Relaxed structures from a DFT study of an O vacancy near the interface of amorphous Al2O3 on amorphous InGa3Zn2O8

They can include metastable forms and reference structures, such as a clean host or a free molecule. Learned potentials proposed many of the starting structures, and made any amorphous part.

A periodic cell (Al104Ga60In20O315Zn40, charge +2), relaxed in HSE06:
539
Lattice="11 11 0 -11 11 0 0 0 25.3497" pbc="T T T"
Ga -2.631 3.943 0.229
O -3.135 9.377 0.204
O 7.872 9.37 0.227
Ga -2.63 14.939 0.227
O 0.275 9.911 0.274
O 0.277 20.906 0.282
In 2.527 3.904 0.412
In 2.534 14.9 0.418
O -5.407 7.207 0.644
O 5.606 7.193 0.704
Zn -3.467 11.315 0.695
Zn 7.554 11.316 0.718
Zn -7.413 11.684 0.664
Zn 3.599 11.674 0.69
Ga -1.421 9.089 0.919
Ga 5.541 16.249 0.94
Ga -1.414 20.087 0.931
Ga 3.438 7.34 0.992
Ga -5.462 16.243 0.953
Ga 3.458 18.346 0.962
O -2.053 5.498 1.139
O 3.683 5.47 1.125
O -2.04 16.488 1.145
O 3.689 16.476 1.109
In -0.024 6.195 1.229
O 1.509 7.723 1.175
O -5.213 14.188 1.195
O 5.803 14.188 1.204
In -0.009 17.198 1.25
O 1.528 18.724 1.165
O -2.026 2.861 1.606
O -2.015 13.855 1.594
O 0.342 0.998 1.742
Zn -0.079 2.884 1.659
O -7.718 10.121 1.733
O 0.345 11.998 1.742
O -8.031 13.302 1.665
O 2.981 13.303 1.677
Zn -0.069 13.882 1.663
O 3.284 10.112 1.753
Zn -9.561 9.693 1.891
Zn 1.437 9.695 1.888
O -2.025 10.545 2.135
O 8.976 10.542 2.154
O 6.275 11.346 2.193
O -4.725 11.355 2.187
O 0.745 4.485 2.328
O -1.13 7.801 2.314
O 0.759 15.476 2.338
O -1.125 18.798 2.327
Ga -4.962 13.099 2.612
Ga 6.038 13.09 2.619
O -7.059 7.819 2.736
O -5.017 5.527 2.77
Zn -2.698 6.408 2.767
O 3.931 7.813 2.766
O -5.016 16.514 2.789
Zn -2.699 17.413 2.763
O -3.756 8.003 3.076
O 7.242 7.998 3.104
Ga -0.717 11.387 3.13
Ga 10.289 11.387 3.134
Zn -2.336 3.653 3.293
Ga -5.385 7.296 3.328
Ga 5.61 7.285 3.339
Zn -2.321 14.671 3.272
Ga -7.151 9.881 3.443
Ga -8.186 13.017 3.448
Ga 3.851 9.869 3.466
In -3.719 10.006 3.459
In 7.278 10.004 3.477
Ga 2.825 13.012 3.457
O 0.368 9.843 3.588
O 0.366 20.836 3.591
O -6.359 13.544 3.849
O 0.94 6.732 3.88
Ga -0.297 8.084 3.948
O -3.723 13.449 3.931
O 4.648 13.536 3.863
Zn -6.24 15.58 3.903
Zn 4.779 15.573 3.896
O 0.935 17.722 3.874
O 7.268 13.419 3.956
Ga -0.297 19.079 3.967
Ga 1.25 4.824 4.066
O -8.136 11.355 4.132
O 2.872 11.353 4.142
Ga 1.259 15.813 4.078
Zn 2.794 18.127 4.247
O -1.013 1.817 4.298
O -2.332 5.228 4.306
Zn 2.79 7.136 4.304
O -1.005 12.83 4.289
O -2.31 16.236 4.304
O -5.586 9.738 4.38
O 5.415 9.749 4.409
O 1.746 2.958 4.563
O 1.758 13.947 4.58
O 3.09 5.21 4.67
O 3.1 16.208 4.661
O -8.058 8.901 4.988
O 2.953 8.91 5.028
O 8.593 10.649 4.981
O -2.398 10.67 4.951
O -5.862 7.199 5.142
Zn -9.404 10.327 5.107
Zn 1.596 10.333 5.108
O 5.139 7.205 5.165
Ga -2.711 12.514 5.203
Ga 8.29 12.493 5.231
O -0.984 8.022 5.617
Ga 5.462 13.438 5.572
Ga -5.55 13.452 5.555
O -5.11 15.25 5.621
O 5.882 15.244 5.618
O -0.964 19.008 5.647
O 0.503 4.699 5.806
O 0.516 15.683 5.818
Zn -0.328 2.919 5.86
Ga -6.413 8.822 5.942
Zn -0.315 13.9 5.869
Ga 4.605 8.833 5.98
O -4.383 12.153 6.095
In -3.22 4.97 6.206
O 6.627 12.151 6.155
In -3.201 15.961 6.194
Zn 4.803 5.846 6.43
Zn 4.778 16.845 6.406
O -2.266 2.839 6.511
In 2.419 3.87 6.501
O -2.267 13.838 6.511
In 2.432 14.844 6.507
Zn -0.277 6.338 6.574
Zn -0.264 17.313 6.593
In 9.079 9.533 6.72
In -1.9 9.569 6.695
O 0.603 10.299 6.707
O -6.991 13.428 6.721
O 0.591 21.279 6.705
O 4.029 13.418 6.756
O -6.496 10.413 6.966
O 4.516 10.414 7.024
O -3.921 9.175 7.237
O 7.063 9.14 7.254
Ga -4.73 10.806 7.331
O 0.931 2.482 7.445
Ga 6.291 10.794 7.4
O -1.834 5.714 7.465
O 1.323 7.052 7.451
O 0.946 13.468 7.467
O -1.82 16.683 7.474
O 1.307 18.034 7.502
O -4.716 5.986 7.645
O 3.616 5.063 7.743
O -6.797 8.013 7.743
Zn -9.52 11.623 7.719
O 3.613 16.057 7.744
O -4.686 16.958 7.671
O 4.223 8.008 7.793
Ga 0.864 8.745 7.767
Zn 1.524 11.601 7.755
Ga 0.843 19.734 7.777
O -2.121 11.249 8.095
O 8.811 11.22 8.108
O -0.893 8.797 8.418
Ga -6.605 12.889 8.424
Ga 4.415 12.9 8.47
In -2.984 13.189 8.485
In 8 13.189 8.482
O -0.898 19.804 8.477
Ga -7.166 9.742 8.634
Zn 2.853 6.676 8.679
In -4.846 7.805 8.748
Ga 3.858 9.733 8.693
O -4.919 12.136 8.668
O 6.088 12.133 8.729
Zn 2.859 17.68 8.694
In 6.178 7.778 8.796
O -8.965 9.433 8.941
O 2.036 9.474 8.939
O -7.898 11.697 8.854
O 3.116 11.725 8.928
Ga 5.405 15.808 8.933
Ga -5.56 15.787 8.956
O -3.922 3.96 9.059
O -3.887 14.947 9.142
Ga 0.334 2.72 9.212
Zn -2.251 5.092 9.223
Ga 0.348 13.707 9.225
Zn -2.262 16.142 9.245
O -1.386 3.193 9.536
O -5.578 9.655 9.634
O -1.362 14.203 9.58
O -6.54 14.252 9.648
O 0.213 0.856 9.695
O 5.471 9.648 9.665
O 0.231 11.857 9.744
O 4.441 14.276 9.683
Ga -1.522 7.845 9.834
Ga -1.436 10.927 9.817
Ga 9.55 10.932 9.812
O 1.575 3.92 9.86
O -6.159 6.29 9.944
O -3.243 7.26 9.935
O 1.551 14.908 9.937
Ga -1.477 18.862 9.934
O 4.892 6.259 9.976
O -3.188 18.215 9.964
O -0.934 6.201 10.338
Zn -9.132 10.996 10.315
Zn 1.886 11.011 10.373
O -0.903 17.194 10.43
Zn -4.765 11.217 10.519
O -2.854 11.986 10.537
O 2.142 6.864 10.629
Zn 6.256 11.22 10.588
O 8.181 11.999 10.59
O 2.164 17.844 10.718
Ga 3.055 3.312 10.825
O -1.238 9.397 10.932
Ga 3.054 14.299 10.88
O -1.241 20.449 10.992
In 0.718 5.378 11.184
In 0.742 16.341 11.28
O -8.102 9.785 11.355
O 2.978 9.805 11.357
O -8.593 12.717 11.514
In -1.888 13.585 11.629
In -1.88 2.602 11.67
Zn -3.276 6.288 11.699
O 2.384 12.758 11.664
Ga 4.334 17.44 11.71
Ga 4.444 6.325 11.759
Zn -3.149 17.289 11.78
Ga 2.242 8.25 11.865
Ga 2.14 19.273 11.926
O 3.578 4.621 12.035
O 3.502 15.687 12.048
O -0.059 3.538 12.07
O -2.861 4.452 12.138
O -5.748 11.932 12.071
O 5.287 12.034 12.083
O 0.028 14.327 12.226
O -2.73 15.438 12.236
O 6.079 6.877 12.429
O -4.999 7.007 12.383
Zn -7.433 11.154 12.515
Zn 3.597 11.217 12.534
O -0.911 11.855 12.636
Ga -1.092 8.917 12.74
O -0.74 1.058 12.806
Ga 1.032 1.524 12.795
Ga 0.864 12.456 12.836
Ga -1.182 20.095 12.845
O -2.512 7.755 12.935
O 0.662 8.245 12.945
O 3.513 7.44 12.98
O 3.454 18.495 13.016
O -2.524 18.83 12.998
O 0.555 19.229 12.97
O 0.72 5.603 13.287
Ga 6.196 12.843 13.412
Ga -4.959 12.877 13.372
O 0.578 16.506 13.382
Ga 6.713 8.245 13.533
Ga -4.209 8.258 13.547
O -9.096 11.037 13.541
O 1.882 11.022 13.518
O -3.111 13.002 13.475
O 8.031 13.115 13.625
O -5.029 14.675 13.715
O 6.015 14.651 13.738
Zn 4.245 15.283 13.717
Al 0.137 4.047 13.825
Al -3.168 4.1 13.839
Zn 4.069 4.156 13.791
O 6.565 10.037 13.789
O -4.08 10.147 13.857
Al -3.206 15.05 13.884
O 1.359 2.784 14.039
Ga -2.182 11.423 14.021
Al 0.061 14.916 13.957
Al 0.756 7.017 14.257
O -1.269 9.847 14.332
Al 0.646 18.002 14.271
O 9.716 10.026 14.425
O 0.801 13.362 14.443
O -1.47 4.067 14.599
Ga 9.439 11.95 14.567
O -1.531 14.838 14.731
O -3.508 5.627 14.798
Al 3.761 7.498 14.816
Al -7.271 7.556 14.837
O -3.483 16.587 14.828
O 4.217 5.707 15.04
O 4.219 16.758 15.045
O 5.786 7.612 15.102
O -5.177 7.681 15.089
O -7.584 9.348 15.115
O 3.374 9.294 15.103
O -5.522 12.373 15.121
O 5.535 12.365 15.129
Al -8.975 10.493 15.184
Al 2.024 10.482 15.151
O 2.067 17.825 15.243
O 2.12 6.818 15.288
O -0.622 7.256 15.296
Al 6.493 10.84 15.326
O -0.698 18.29 15.338
Al -4.541 10.907 15.401
O 3.317 14.465 15.436
O 3.307 3.45 15.523
Al -5.116 16.794 15.642
Al -5.101 5.857 15.657
Al -2.185 6.479 15.706
Al 1.478 2.525 15.821
Al 2.56 16.206 15.844
Al -2.289 17.588 15.755
O -0.453 1.93 15.86
O 0.84 4.306 15.882
Al 2.537 5.14 15.882
Al -0.982 8.959 15.9
O -2.896 11.437 15.861
O 8.084 11.382 15.91
Al 1.79 13.576 15.878
O 0.826 15.277 15.876
Al -1.031 20.026 15.929
O -2.65 8.212 16.107
O 8.266 8.289 16.113
O 0.678 9.719 16.06
O 2.41 11.947 16.074
O -8.683 11.984 16.059
O 0.687 20.668 16.056
Al -6.203 13.722 16.188
Al 4.874 13.722 16.154
Al -1.146 3.586 16.383
O -5.225 9.805 16.533
O 5.748 9.817 16.523
Al -1.135 14.85 16.488
O -5.126 15.121 16.506
O 5.842 15.178 16.496
Al 4.091 9.352 16.739
Al 6.587 8.236 16.761
Al -4.31 8.252 16.765
Al -6.894 9.369 16.783
O -1.963 5.202 16.933
O -2.86 2.892 16.951
O -6.946 7.643 16.97
O 4.132 7.644 17.032
O -2.739 13.944 16.986
O -1.965 16.324 16.987
O -4.268 6.422 17.192
O -4.249 17.389 17.185
Al -3.622 4.445 17.368
Al -3.626 15.461 17.396
Al 8.048 12.228 17.472
Al -2.919 12.262 17.46
O 2.658 5.31 17.62
O -8.083 10.215 17.63
O 2.621 16.321 17.588
O 2.952 10.182 17.666
O -6.613 12.95 17.667
O 4.402 12.995 17.657
O 1.618 2.593 17.777
Al 1.198 9.634 17.799
O 1.659 13.586 17.752
Al 1.177 20.642 17.79
Al -8.249 12.049 17.925
Al 2.814 11.999 17.944
O -0.682 9.142 18.149
Al 2.919 17.995 18.146
O -0.725 20.136 18.144
O -0.605 3.494 18.194
Al 2.95 6.981 18.16
O 1.493 7.962 18.22
O -0.525 14.488 18.167
O 1.469 18.972 18.248
O 6.622 11.632 18.327
O -4.334 11.664 18.307
Al 1.278 4.355 18.358
O -1.451 11.864 18.377
Al 1.282 15.383 18.386
Al 0.006 1.836 18.545
O -4.039 8.562 18.494
O 6.914 8.555 18.478
O 9.449 11.845 18.478
O 0.213 5.75 18.589
O -10.028 11.242 18.588
O 1.031 11.255 18.605
Al 0.078 12.842 18.616
O 0.177 16.757 18.608
Al -1.44 5.085 18.96
Al -3.647 6.853 18.956
Al -0.147 7.455 18.971
Al -3.673 17.879 18.97
Al -0.166 18.479 18.997
O -3.404 4.818 19.084
O -1.903 6.887 19.091
O -3.373 15.806 19.109
Al -1.479 16.148 19.055
Al -5.752 12.554 19.197
Al 5.252 12.583 19.212
O -1.931 17.923 19.174
Al -1.392 10.316 19.326
Al 6.465 10.082 19.407
Al 9.548 10.288 19.354
O -6.253 9.381 19.545
Al -4.524 10.014 19.52
O 4.813 9.371 19.655
O -7.52 11.954 19.661
O 3.517 11.953 19.666
O 3.566 17.798 19.749
O 3.546 6.812 19.79
O 1.967 4.269 20.081
O 6.035 6.44 20.094
O -4.939 6.467 20.115
O -4.936 13.922 20.13
O 6.077 13.927 20.135
O 1.99 15.284 20.081
O 8.056 10.108 20.224
O -2.874 10.236 20.203
O 0.558 1.927 20.252
O 0.615 12.943 20.287
Al -9.932 11.18 20.48
Al 1.128 11.175 20.507
Al 6.246 15.717 20.537
Al 4.994 7.848 20.643
Al -6.016 7.871 20.559
O -8.829 9.758 20.581
O 2.219 9.764 20.6
Al -7.152 10.479 20.647
O -5.198 11.471 20.601
O 5.813 11.483 20.624
Al -4.79 15.705 20.558
O -1.12 4.719 20.676
O 0.297 7.515 20.683
Al 3.899 10.49 20.692
O -1.096 15.694 20.716
O 0.292 18.494 20.705
Al 3.03 5.51 20.837
O -0.431 10.382 20.771
Al 3.063 16.528 20.84
O -0.473 21.35 20.781
Al 1.39 3.052 21.255
O -4.613 8.793 21.32
Al 1.445 14.074 21.285
O 4.454 4.601 21.395
O 4.47 15.599 21.385
Al 0.141 5.843 21.54
Al 1.831 8.165 21.544
Al -4.327 12.817 21.479
Al 6.679 12.829 21.49
Al 1.821 19.183 21.541
O 6.358 8.603 21.578
Al 0.169 16.837 21.592
O -7.286 8.248 21.839
O 1.895 6.265 21.943
O 3.689 8.218 21.892
Al 7.71 9.585 21.889
Al -3.238 9.668 21.85
O 1.932 17.292 21.944
O -3.711 4.884 22.031
O -2.656 13.384 21.964
O 8.355 13.355 21.979
O -3.732 15.902 22.043
Al -2.023 4.225 22.15
Al -2.057 15.234 22.165
O -9.905 11.425 22.269
O 1.129 11.431 22.289
O -8.236 13.467 22.26
O 2.807 13.458 22.266
O 0.487 3.998 22.398
O 0.569 15.041 22.423
O 4.024 10.948 22.488
O -7.001 10.955 22.454
Al -0.262 10.213 22.595
Al -0.284 21.197 22.597
O -1.797 9.091 22.694
Al -6.782 14.388 22.664
Al 4.248 14.402 22.672
O -1.806 20.065 22.715
O -1.128 6.056 22.761
O 7.203 11.113 22.844
O -3.793 11.157 22.811
O -5.294 13.449 22.837
O -1.129 17.037 22.79
O 5.729 13.463 22.852
O 0.913 8.854 23.036
Al -8.433 11.835 23.036
O 0.914 19.853 23.038
Al 2.599 11.836 23.066
O -5.888 6.435 23.332
Al -4.332 5.779 23.434
O 5.08 6.407 23.415
Al -1.66 7.503 23.527
Al -6.707 7.932 23.452
Al 4.296 7.928 23.493
Al -5.532 10.848 23.48
Al 5.482 10.821 23.529
Al -2.448 12.422 23.466
Al 8.534 12.372 23.469
Al -4.351 16.789 23.456
Al -1.671 18.489 23.557
O -1.677 3.788 23.948
O -0.959 11.507 23.861
O 10.033 11.484 23.874
O -1.664 14.75 23.937
O -3.34 7.148 23.984
O -5.491 9.159 24.028
O -3.342 18.129 24.038
Al 0.088 3.975 24.076
O 5.476 9.157 24.134
Al 0.1 14.982 24.084
O -6.886 14.485 24.42
O 4.126 14.5 24.426
O -8.024 8.046 24.613
O 2.966 8.042 24.642
O -8.848 11.557 24.686
O 2.165 11.56 24.709
O -4.302 4.614 24.83
Al 1.132 8.408 24.78
Al -5.236 13.594 24.77
Al 5.774 13.592 24.779
O -4.296 15.601 24.833
Al 1.134 19.409 24.78
O -5.823 11.86 24.891
O 5.173 11.871 24.905
O -3.419 12.923 24.864
O 7.588 12.912 24.871
O 0.974 5.159 25.009
O -0.657 7.725 24.975
Al -4.342 8.217 25.017
O 0.976 16.164 25.025
O -0.649 18.717 24.988
O 0.561 2.6 25.071
Al 6.656 8.206 25.067
O 0.579 13.604 25.072
Al 0.446 0.76 25.225
Al 0.454 11.763 25.229
